Relaxed structures from a DFT study of these cases:
- an O vacancy with added H near the interface of amorphous Al2O3 on amorphous InGaZnO4
- an O vacancy near the interface of amorphous Al2O3 on amorphous InGaZnO4

They can include metastable forms and reference structures, such as a clean host or a free molecule. Learned potentials proposed many of the starting structures, and made any amorphous part.

A periodic cell (Al52Ga20HIn20O157Zn20, charge +1), relaxed in r2SCAN:
270
Lattice="11 0 0 0 11 0 0 0 25.6374" pbc="T T T"
O 7.585 9.451 0.247
Ga 8.331 3.751 0.285
O 0.391 9.878 0.268
In 2.569 3.845 0.502
Zn 6.966 0.238 0.661
O 5.691 7.136 0.656
Zn 3.773 0.444 0.997
In 3.544 7.293 1.033
Ga 5.726 5.237 1.08
O 8.936 5.335 1.097
O 1.425 7.663 1.117
In 9.437 9.066 1.07
O 5.817 3.208 1.163
In 10.934 6.096 1.188
O 3.858 5.26 1.312
O 9.13 2.666 1.561
O 0.35 0.952 1.7
O 3.037 2.122 1.702
Zn 0.022 2.859 1.652
Zn 1.749 9.682 1.834
O 5.601 0.299 2.172
O 0.948 4.432 2.169
O 9.655 7.514 2.521
O 8.784 10.562 2.455
Ga 5.778 2.101 2.566
O 6.365 5.548 2.871
Zn 8.426 5.808 2.975
O 4.206 7.705 2.997
Ga 10.373 0.246 3.082
O 0.448 9.695 3.42
In 4.081 9.863 3.408
Ga 2.831 2.003 3.524
Zn 8.861 2.828 3.481
O 7.202 1.941 3.692
O 1.048 6.674 3.659
O 4.601 2.657 3.903
Ga 10.762 7.964 3.938
Zn 4.989 4.676 4.011
Ga 1.323 4.846 3.976
In 7.36 10.862 4.145
O 9.326 4.512 4.236
In 5.994 7.342 4.24
Zn 2.861 7.078 4.276
O 5.919 9.407 4.289
O 2.895 0.399 4.374
O 1.573 2.995 4.363
O 10.103 1.422 4.465
O 3.194 5.156 4.565
O 7.888 6.882 4.967
O 2.923 8.793 5.114
Zn 1.538 10.132 5.057
O 6.195 4.169 5.506
O 8.734 10.039 5.486
Ga 5.646 2.397 5.552
Zn 0.095 2.956 5.683
O 10.643 8.123 5.73
O 6.552 0.877 5.914
O 0.83 4.928 5.897
In 8.265 4.964 5.953
O 5.029 6.823 6.078
In 2.748 4.084 6.434
In 9.739 0.545 6.478
O 4.091 2.353 6.605
In 8.65 8.213 6.582
Zn 0.276 6.559 6.741
O 0.784 10.746 6.734
In 3.862 8.298 6.93
Zn 2.709 0.93 7.046
O 9.659 2.637 6.984
O 1.454 2.539 7.187
O 4.118 10.402 7.292
Zn 5.637 5.425 7.377
O 9.386 6.297 7.362
O 1.718 7.704 7.611
In 6.333 10.822 7.666
O 7.395 4.456 7.79
O 7.002 8.8 7.769
Ga 0.791 9.315 7.927
O 3.993 4.534 8.036
O 8.407 0.418 8.131
In 8.056 2.565 8.497
O 6.048 1.886 8.621
Ga 4.379 2.724 8.566
O 10.085 9.044 8.616
In 0.232 3.056 8.832
Zn 8.512 5.53 9.019
O 4.171 8.339 9.035
O 3.298 1.177 9.109
Ga 3.849 10.24 9.202
O 5.91 6.134 9.262
O 1.932 9.779 9.363
O 10.928 1.114 9.533
O 9.408 3.811 9.62
Zn 2.248 7.623 9.581
In 6.287 8.165 9.656
O 5.678 10.4 9.787
O 1.716 3.909 9.989
In 9.334 10.925 9.978
Zn 1.628 0.535 10.139
Ga 9.974 7.905 10.138
O 8.306 7.075 10.218
Ga 4.69 5.298 10.343
O 4.544 3.428 10.377
O 0.483 6.936 10.368
Zn 6.087 1.27 10.542
O 8.041 1.504 10.57
O 3.199 6.43 10.763
Ga 2.887 3.014 11.191
O 9.758 9.379 11.297
In 1.246 5.359 11.581
O 2.173 1.419 11.718
In 9.156 2.844 11.707
O 3.383 9.384 11.83
O 5.896 8.505 11.949
O 5.439 5.944 12.01
Zn 7.522 6.287 11.965
Ga 4.226 7.53 11.976
O 5.224 1.236 12.236
O 10.938 3.715 12.153
O 8.131 4.548 12.397
Zn 4.999 10.344 12.402
O 2.856 4.256 12.517
O 10.132 1.127 12.782
Ga 0.954 1.305 13.081
Ga 9.802 8.934 13.094
O 8.304 7.753 13.202
Ga 2.287 9.141 13.324
Zn 4.358 4.915 13.438
O 0.556 8.275 13.407
O 3.266 7.372 13.509
Ga 5.938 2.055 13.684
O 0.631 5.593 13.659
O 7.797 2.209 13.776
Ga 6.698 8.451 13.762
Al 0.001 3.998 13.904
O 1.517 10.774 13.926
O 5.879 3.858 14.008
Al 7.758 4.084 14.06
O 6.259 10.207 14.059
O 1.002 2.622 14.342
Al 0.67 6.982 14.645
O 9.493 9.938 14.579
In 9.308 1.067 14.79
O 9.476 3.874 14.837
O 7.472 5.599 15.04
O 3.115 9.257 15.105
O 5.749 7.635 15.222
O 4.145 5.72 15.345
Al 3.661 7.534 15.325
O 5.328 1.467 15.372
O 10.22 7.243 15.593
Al 1.947 10.458 15.663
Al 6.193 10.946 15.664
O 3.079 3.422 15.847
Al 5.841 5.712 15.839
O 1.991 6.791 15.752
Al 8.663 6.494 16.047
Al 9.84 8.981 16.042
Al 1.402 2.549 16.105
Al 2.496 5.078 16.114
O 7.837 0.304 16.226
O 2.245 1.023 16.312
O 10.535 1.888 16.43
Al 4.605 2.773 16.416
O 0.708 4.282 16.377
O 8.206 8.25 16.366
O 0.466 9.682 16.387
Al 9.845 3.589 16.675
O 5.755 4.115 16.778
O 5.544 9.777 16.8
Al 6.528 8.241 16.935
O 8.081 2.806 17.221
O 8.925 5.15 17.201
O 3.977 7.699 17.294
O 6.648 6.416 17.375
Al 7.292 4.315 17.624
O 2.731 10.188 17.711
Al 7.918 1.156 17.775
Al 4.201 9.343 17.849
O 4.307 1.939 17.931
O 2.607 5.247 17.882
O 1.54 2.555 18.114
Al 0.982 9.595 18.1
Al 2.643 1.068 18.155
Al 2.762 6.912 18.345
O 10.29 3.499 18.528
Al 1.131 4.346 18.479
O 1.391 7.967 18.585
O 10.197 9.098 18.593
O 6.503 0.549 18.663
Al 10.896 1.805 18.709
O 6.763 8.526 18.721
O 9.333 0.821 18.774
O 0.103 5.769 18.844
O 0.863 0.201 18.882
Al 7.214 6.806 19.143
Al 9.464 5.051 19.219
O 7.468 4.743 19.334
Al 10.699 7.443 19.281
O 8.944 6.839 19.363
Al 5.129 1.526 19.474
O 4.569 9.367 19.641
Al 9.496 10.31 19.676
Al 6.403 9.991 19.79
O 3.355 0.9 19.905
O 3.47 6.79 19.967
O 1.852 4.302 20.293
O 5.967 6.411 20.357
O 0.44 1.907 20.51
O 5.994 2.817 20.457
O 8.007 10.182 20.531
Al 4.861 7.783 20.748
Al 0.975 0.199 20.759
Al 6.172 4.643 20.77
O 5.588 0.365 20.901
O 2.078 9.772 20.888
Al 3.772 10.477 20.945
O 9.787 4.71 20.951
Al 2.949 5.491 21.029
O 0.127 7.47 21.014
O 10.446 10.374 21.128
Al 1.306 3.068 21.418
O 6.205 8.793 21.494
O 4.387 4.6 21.62
Al 6.612 1.681 21.804
Al 0.074 5.781 21.823
Al 1.687 8.164 21.773
O 3.634 8.264 22.029
Al 7.608 9.614 22.149
O 1.854 6.287 22.178
O 8.275 2.346 22.258
O 7.191 4.856 22.306
Al 8.884 4.198 22.394
O 2.703 2.498 22.454
O 1.012 0.446 22.616
O 0.471 3.996 22.634
O 3.876 10.945 22.771
Al 4.164 3.398 22.894
Al 10.612 10.198 22.897
O 7.036 0.118 23.036
O 9.068 9.055 23.014
O 5.617 2.4 23.12
O 9.786 5.922 23.102
Al 2.51 0.933 23.245
O 0.787 8.829 23.304
Al 4.175 7.934 23.645
Al 6.568 5.748 23.713
O 5.003 6.431 23.662
Al 5.378 10.836 23.732
Al 9.27 7.436 23.778
Al 8.673 1.666 23.866
O 9.983 0.481 24.24
O 9.36 3.485 24.224
O 7.575 7.143 24.212
Al 0.147 3.862 24.319
O 5.395 9.132 24.263
O 4.037 3.434 24.667
O 2.877 8.202 24.817
H 2.44 10.425 24.871
O 2.258 0.381 24.969
Al 5.705 2.624 25.013
Al 1.029 8.334 25.036
O 6.702 4.57 25.081
O 5.151 0.8 25.212
O 7.49 1.925 25.187
O 0.754 2.466 25.249
O 0.984 5.086 25.243
O 10.268 7.652 25.245
Al 6.562 8.197 25.228
Al 0.391 0.691 25.519

A periodic cell (Al52Ga20HIn20O157Zn20, charge +1), relaxed in r2SCAN:
270
Lattice="11 0 0 0 11 0 0 0 25.6374" pbc="T T T"
Ga 8.313 3.75 0.301
O 7.585 9.431 0.263
O 0.391 9.929 0.304
In 2.537 3.826 0.438
Zn 6.979 0.233 0.631
O 5.701 7.09 0.636
Zn 3.553 0.47 0.747
In 3.535 7.195 0.973
In 9.463 9.12 1.049
Ga 5.733 5.205 1.079
O 8.987 5.322 1.102
O 5.876 3.187 1.163
In 10.964 6.158 1.188
O 1.46 7.744 1.153
O 3.863 5.186 1.322
O 9.049 2.655 1.609
Zn 10.937 2.92 1.642
O 0.401 1.022 1.743
O 3.079 2.141 1.667
Zn 1.731 9.687 1.823
O 0.925 4.459 2.183
O 5.823 0.284 2.266
O 9.661 7.548 2.508
O 8.83 10.581 2.48
Ga 5.838 2.099 2.574
O 6.387 5.529 2.873
O 4.218 7.647 2.928
Zn 8.451 5.811 2.963
Ga 10.403 0.297 3.089
In 4.173 9.818 3.109
Ga 2.854 2.12 3.449
Zn 8.852 2.846 3.526
O 0.488 9.746 3.453
O 1.043 6.713 3.667
O 7.174 2.032 3.835
O 4.614 2.673 3.878
Ga 10.753 8.002 3.923
Zn 4.99 4.686 4.005
Ga 1.308 4.877 3.969
In 7.326 10.861 4.096
Zn 2.871 7.104 4.23
In 5.993 7.327 4.228
O 5.891 9.377 4.218
O 9.341 4.533 4.263
O 3.015 0.445 4.363
O 1.613 3.003 4.395
O 10.127 1.456 4.493
O 3.188 5.175 4.537
O 7.894 6.9 4.968
H 3.601 0.619 5.126
O 2.99 8.823 5.051
Zn 1.528 10.012 5.116
Ga 5.681 2.399 5.536
O 6.158 4.189 5.547
O 8.705 10.068 5.483
Zn 0.047 3.004 5.678
O 10.658 8.176 5.721
O 6.423 0.786 5.878
O 0.821 4.938 5.874
In 8.251 4.992 5.961
O 5.031 6.826 6.071
In 2.745 4.041 6.368
In 9.721 0.561 6.483
O 4.043 2.274 6.544
In 8.646 8.241 6.58
Zn 0.275 6.579 6.711
O 0.807 10.76 6.745
In 3.873 8.317 6.9
O 9.62 2.647 6.99
O 1.399 2.579 7.202
Zn 2.552 0.956 7.255
O 4.044 10.416 7.303
Zn 5.617 5.419 7.378
O 9.393 6.324 7.353
O 1.72 7.72 7.587
In 6.312 10.822 7.677
O 7.403 4.476 7.803
O 6.983 8.8 7.767
Ga 0.783 9.316 7.948
O 3.974 4.49 7.976
O 8.387 0.424 8.139
In 8.047 2.585 8.52
Ga 4.365 2.72 8.543
O 6.035 1.894 8.597
O 10.073 9.046 8.603
In 0.212 3.072 8.861
Zn 8.53 5.544 9.018
O 4.162 8.327 9.018
O 3.279 1.191 9.144
Ga 3.83 10.214 9.219
O 5.88 6.121 9.262
O 1.917 9.775 9.382
O 10.927 1.097 9.494
O 9.411 3.831 9.646
Zn 2.248 7.566 9.551
In 6.275 8.15 9.652
O 5.655 10.409 9.783
O 1.698 3.903 10.019
In 9.314 10.95 10.001
Ga 9.972 7.908 10.131
Zn 1.596 0.507 10.181
O 8.297 7.083 10.213
O 0.47 6.913 10.345
O 4.531 3.423 10.363
Ga 4.696 5.287 10.381
Zn 6.069 1.288 10.537
O 8.026 1.541 10.568
O 3.197 6.417 10.767
Ga 2.883 3.004 11.203
O 9.758 9.383 11.286
In 1.203 5.332 11.604
O 2.173 1.404 11.722
In 9.162 2.85 11.754
O 3.382 9.38 11.819
O 5.893 8.502 11.938
O 5.439 5.943 12.029
Zn 7.534 6.298 11.975
Ga 4.22 7.527 11.972
O 5.205 1.236 12.228
O 10.945 3.679 12.251
O 8.112 4.552 12.395
Zn 4.992 10.342 12.402
O 2.854 4.247 12.527
O 10.109 1.062 12.741
Ga 0.927 1.265 13.057
Ga 9.802 8.956 13.091
O 8.303 7.771 13.197
Ga 2.29 9.13 13.322
O 0.549 8.28 13.397
Zn 4.351 4.909 13.453
O 3.263 7.369 13.506
O 0.6 5.613 13.639
Ga 5.926 2.046 13.679
O 7.786 2.191 13.734
Ga 6.691 8.449 13.761
O 1.521 10.752 13.92
O 5.875 3.848 14.019
Al 0.06 3.998 14.046
Al 7.749 4.075 14.056
O 6.245 10.202 14.057
O 0.995 2.525 14.339
Al 0.659 6.991 14.637
O 9.495 9.949 14.584
In 9.307 1.083 14.783
O 9.439 3.8 14.836
O 7.478 5.595 15.036
O 3.126 9.249 15.103
O 5.751 7.623 15.221
O 4.139 5.713 15.348
Al 3.656 7.524 15.327
O 5.324 1.462 15.37
O 10.214 7.245 15.593
O 1.983 6.79 15.74
Al 1.955 10.446 15.661
Al 6.186 10.94 15.666
O 3.082 3.415 15.837
Al 5.841 5.705 15.832
Al 9.842 8.984 16.042
Al 1.418 2.53 16.087
O 0.671 4.274 16.098
Al 2.457 5.063 16.088
Al 8.656 6.499 16.054
O 7.831 0.318 16.215
O 2.26 1.008 16.316
Al 4.608 2.773 16.415
O 8.206 8.259 16.366
O 0.472 9.671 16.386
O 10.544 1.876 16.47
Al 9.839 3.582 16.666
O 5.761 4.112 16.778
O 5.543 9.762 16.8
Al 6.532 8.234 16.936
O 8.09 2.807 17.236
O 8.944 5.15 17.195
O 3.972 7.673 17.295
O 6.668 6.405 17.369
Al 7.3 4.32 17.622
O 2.737 10.169 17.708
Al 7.915 1.151 17.775
O 4.313 1.941 17.933
O 2.532 5.222 17.86
Al 4.201 9.319 17.852
O 1.55 2.586 18.073
Al 0.991 9.587 18.101
Al 2.648 1.061 18.152
Al 2.75 6.884 18.341
O 10.328 3.517 18.509
Al 1.169 4.313 18.644
O 1.391 7.953 18.584
O 10.208 9.099 18.602
O 6.504 0.534 18.656
Al 10.898 1.795 18.655
O 6.763 8.509 18.721
O 9.334 0.818 18.769
O 0.881 0.212 18.852
O 0.135 5.751 18.921
Al 7.222 6.794 19.147
Al 9.473 5.048 19.227
O 7.487 4.735 19.334
O 8.957 6.834 19.349
Al 10.709 7.444 19.3
Al 5.136 1.515 19.474
O 4.569 9.346 19.64
Al 9.495 10.312 19.678
Al 6.401 9.975 19.795
O 3.357 0.892 19.896
O 3.483 6.741 19.95
O 1.904 4.245 20.349
O 5.974 6.388 20.354
O 0.458 1.922 20.47
O 6.014 2.795 20.465
O 8.007 10.174 20.532
Al 0.986 0.208 20.739
Al 4.866 7.763 20.738
Al 6.181 4.62 20.779
O 5.585 0.347 20.89
O 2.079 9.764 20.869
Al 3.773 10.472 20.949
O 9.784 4.712 20.967
O 0.117 7.481 21.035
Al 2.977 5.474 21.061
O 10.454 10.387 21.116
Al 1.33 3.003 21.481
O 6.216 8.767 21.484
O 4.406 4.569 21.637
Al 6.622 1.638 21.817
Al 0.083 5.779 21.827
Al 1.687 8.171 21.781
O 3.636 8.238 22.013
O 1.856 6.282 22.164
Al 7.615 9.595 22.151
O 8.293 2.314 22.259
O 7.213 4.839 22.304
Al 8.883 4.154 22.387
O 2.724 2.441 22.493
O 1.02 0.471 22.571
O 0.481 3.982 22.648
O 3.886 10.907 22.771
Al 4.175 3.352 22.901
Al 10.637 10.235 22.893
O 7.012 0.08 23.028
O 9.088 9.065 23.018
O 5.635 2.37 23.13
O 9.85 5.918 23.151
Al 2.505 0.851 23.319
O 0.808 8.865 23.301
O 5.045 6.418 23.625
Al 4.189 7.903 23.626
Al 6.604 5.739 23.711
Al 5.369 10.8 23.745
Al 9.314 7.45 23.788
Al 8.727 1.692 23.881
O 10.031 0.515 24.243
O 9.334 3.517 24.216
O 7.614 7.134 24.212
Al 0.102 3.996 24.329
O 5.394 9.099 24.279
O 4.075 3.438 24.674
O 2.878 8.053 24.784
O 2.201 0.563 25.001
Al 5.723 2.599 25.011
Al 1.083 8.416 25.031
O 6.723 4.567 25.085
O 5.172 0.77 25.239
O 7.51 1.907 25.172
O 1.023 5.188 25.234
Al 6.578 8.17 25.229
O 0.636 2.622 25.345
O 10.312 7.692 25.253
Al 0.481 0.764 25.527

A periodic cell (Al52Ga20HIn20O157Zn20, charge +1), relaxed in r2SCAN:
270
Lattice="11 0 0 0 11 0 0 0 25.6374" pbc="T T T"
Ga 8.331 3.838 0.273
In 2.411 3.97 0.294
O 7.599 9.426 0.271
O 0.41 10.023 0.275
Zn 6.945 0.202 0.641
O 5.708 7.105 0.643
Zn 3.492 0.289 0.735
In 3.557 7.301 0.988
Ga 5.664 5.229 1.084
O 9.028 5.383 1.078
In 9.492 9.188 1.071
O 5.604 3.099 1.185
O 1.482 7.834 1.163
O 3.796 5.25 1.252
In 10.995 6.251 1.252
H 4.051 2.65 1.528
O 3.139 2.256 1.647
O 8.974 2.717 1.589
Zn 10.871 3.021 1.593
O 0.409 1.142 1.708
Zn 1.768 9.767 1.802
O 0.943 4.5 2.141
O 5.905 0.283 2.329
O 9.676 7.601 2.533
O 8.887 10.646 2.482
Ga 6.023 2.099 2.622
O 6.373 5.5 2.844
O 4.239 7.758 2.933
Zn 8.463 5.864 2.962
Ga 10.48 0.344 3.075
In 4.225 9.924 3.288
O 0.523 9.772 3.421
Ga 2.923 2.045 3.538
Zn 8.965 2.878 3.542
O 1.06 6.722 3.624
O 7.31 2.043 3.873
O 4.692 2.648 3.861
Ga 1.357 4.882 3.941
Ga 10.802 8.048 3.937
Zn 5.024 4.671 4.041
In 7.405 10.858 4.128
O 2.964 0.388 4.223
O 9.38 4.59 4.235
Zn 2.882 7.133 4.208
In 5.995 7.335 4.24
O 1.659 3.03 4.341
O 5.965 9.383 4.312
O 10.198 1.478 4.495
O 3.227 5.205 4.525
O 7.901 6.89 4.943
Zn 1.649 10.178 5.047
O 2.991 8.816 5.08
O 6.201 4.177 5.545
O 8.783 10.066 5.489
Ga 5.694 2.386 5.563
Zn 0.145 2.972 5.676
O 10.674 8.146 5.73
O 6.516 0.817 5.9
O 0.865 4.94 5.854
In 8.284 4.988 5.949
O 5.057 6.811 6.082
In 2.784 4.1 6.399
In 9.787 0.558 6.5
O 4.1 2.351 6.572
In 8.677 8.234 6.578
Zn 0.296 6.561 6.712
O 0.845 10.756 6.719
In 3.885 8.299 6.907
O 9.695 2.65 6.999
Zn 2.715 0.941 7.1
O 1.481 2.565 7.175
O 9.412 6.308 7.347
O 4.119 10.399 7.298
Zn 5.659 5.416 7.39
O 1.746 7.691 7.588
In 6.345 10.813 7.673
O 7.434 4.464 7.791
O 7.024 8.794 7.77
Ga 0.816 9.304 7.897
O 4.001 4.527 8.025
O 8.42 0.424 8.134
In 8.073 2.573 8.508
O 6.057 1.894 8.608
Ga 4.384 2.725 8.559
O 10.108 9.035 8.582
In 0.24 3.051 8.817
Zn 8.555 5.529 9.017
O 4.189 8.319 9.021
O 3.307 1.177 9.105
Ga 3.858 10.215 9.201
O 5.918 6.111 9.275
O 1.945 9.76 9.35
O 10.943 1.089 9.473
O 9.436 3.816 9.638
Zn 2.254 7.583 9.56
In 6.297 8.146 9.651
O 5.682 10.397 9.787
O 1.699 3.89 10.008
In 9.337 10.946 9.998
Zn 1.631 0.513 10.118
Ga 9.99 7.903 10.109
O 8.319 7.072 10.208
O 0.482 6.907 10.348
O 4.533 3.416 10.378
Ga 4.691 5.284 10.354
Zn 6.087 1.277 10.539
O 8.041 1.529 10.565
O 3.198 6.409 10.761
Ga 2.879 2.994 11.201
O 9.76 9.37 11.273
In 1.201 5.319 11.596
O 2.164 1.389 11.701
In 9.171 2.849 11.732
O 3.377 9.364 11.824
O 5.889 8.488 11.94
O 5.434 5.93 12.022
Zn 7.528 6.28 11.959
Ga 4.217 7.513 11.97
O 5.208 1.222 12.226
O 10.95 3.665 12.248
O 8.11 4.536 12.395
Zn 4.992 10.328 12.388
O 2.84 4.231 12.531
O 10.1 1.056 12.736
Ga 0.92 1.254 13.04
Ga 9.791 8.936 13.073
O 8.294 7.751 13.194
Ga 2.28 9.119 13.319
Zn 4.346 4.9 13.436
O 0.538 8.267 13.396
O 3.257 7.355 13.506
O 0.598 5.593 13.64
Ga 5.913 2.033 13.683
O 7.771 2.176 13.748
Ga 6.681 8.43 13.757
O 1.502 10.739 13.917
O 5.863 3.837 14.021
Al 0.049 3.98 14.042
Al 7.74 4.056 14.054
O 6.234 10.182 14.06
O 0.973 2.502 14.343
Al 0.648 6.975 14.631
O 9.474 9.935 14.564
In 9.296 1.07 14.776
O 9.43 3.791 14.838
O 7.464 5.571 15.045
O 3.094 9.229 15.112
O 5.74 7.603 15.223
O 4.12 5.692 15.348
Al 3.637 7.505 15.324
O 5.308 1.444 15.374
O 10.197 7.226 15.581
O 1.965 6.772 15.742
Al 1.917 10.426 15.66
Al 6.174 10.922 15.665
O 3.06 3.393 15.846
Al 5.822 5.679 15.83
Al 9.817 8.965 16.012
Al 1.395 2.51 16.092
O 0.652 4.256 16.113
Al 2.439 5.044 16.086
Al 8.646 6.477 16.052
O 7.819 0.298 16.22
O 2.228 0.982 16.325
Al 4.586 2.75 16.42
O 8.192 8.237 16.369
O 0.433 9.656 16.399
O 10.522 1.863 16.483
Al 9.821 3.57 16.671
O 5.738 4.091 16.787
O 5.526 9.747 16.801
Al 6.512 8.214 16.932
O 8.072 2.794 17.238
O 8.931 5.138 17.206
O 3.953 7.66 17.289
O 6.647 6.381 17.376
Al 7.281 4.306 17.625
O 2.705 10.144 17.722
Al 7.895 1.137 17.777
Al 4.178 9.306 17.845
O 4.283 1.913 17.936
O 2.502 5.212 17.858
O 1.525 2.567 18.081
Al 0.956 9.567 18.116
Al 2.616 1.035 18.159
Al 2.727 6.874 18.331
O 10.303 3.507 18.53
Al 1.151 4.296 18.648
O 1.357 7.925 18.592
O 6.484 0.521 18.668
Al 10.874 1.782 18.66
O 6.747 8.493 18.72
O 10.192 9.088 18.653
O 9.309 0.811 18.783
O 0.855 0.199 18.865
O 0.117 5.724 19
Al 7.202 6.782 19.146
O 7.465 4.699 19.347
Al 9.445 5.028 19.255
Al 10.681 7.431 19.331
O 8.932 6.811 19.359
Al 5.099 1.487 19.475
O 4.551 9.327 19.636
Al 9.474 10.312 19.702
Al 6.384 9.953 19.796
O 3.327 0.861 19.905
O 3.481 6.73 19.93
O 1.915 4.219 20.333
O 5.962 6.369 20.357
O 0.434 1.917 20.484
O 5.968 2.767 20.481
O 7.982 10.169 20.547
Al 4.853 7.749 20.725
Al 0.966 0.202 20.752
Al 6.136 4.602 20.775
O 5.546 0.312 20.896
O 2.044 9.742 20.875
O 9.703 4.724 21.031
Al 2.964 5.468 21.035
Al 3.742 10.434 20.958
O 0.064 7.475 21.073
O 10.425 10.401 21.143
Al 1.327 2.999 21.477
O 6.208 8.741 21.479
O 4.391 4.571 21.63
Al 6.556 1.583 21.817
Al 0.075 5.766 21.839
Al 1.657 8.163 21.794
O 3.636 8.236 22.006
O 1.857 6.291 22.133
O 8.236 2.229 22.235
Al 7.599 9.571 22.161
Al 8.76 3.994 22.32
O 7.158 4.789 22.327
O 2.73 2.429 22.455
O 1.014 0.462 22.588
O 0.512 4.013 22.627
O 3.856 10.881 22.791
Al 4.159 3.35 22.887
Al 10.62 10.245 22.914
O 6.979 0.056 23.041
O 9.072 9.055 23.041
O 5.596 2.339 23.144
Al 2.499 0.874 23.316
O 10.025 5.922 23.315
O 0.789 8.868 23.311
O 5.037 6.392 23.644
Al 4.19 7.885 23.618
Al 6.592 5.711 23.742
Al 9.353 7.456 23.839
Al 5.34 10.762 23.758
Al 8.651 1.667 23.898
O 9.233 3.541 24.143
O 9.999 0.553 24.242
Al 10.959 4.264 24.25
O 7.639 7.09 24.22
O 5.417 9.063 24.266
O 4.03 3.445 24.657
O 2.885 8.096 24.773
O 2.187 0.75 25.011
Al 5.654 2.542 25.021
Al 1.088 8.469 25.046
O 7.439 1.897 25.189
O 6.683 4.555 25.163
O 0.983 5.357 25.202
Al 6.608 8.157 25.23
O 5.116 0.717 25.261
O 0.533 2.8 25.296
O 10.313 7.77 25.306
Al 0.455 0.882 25.499
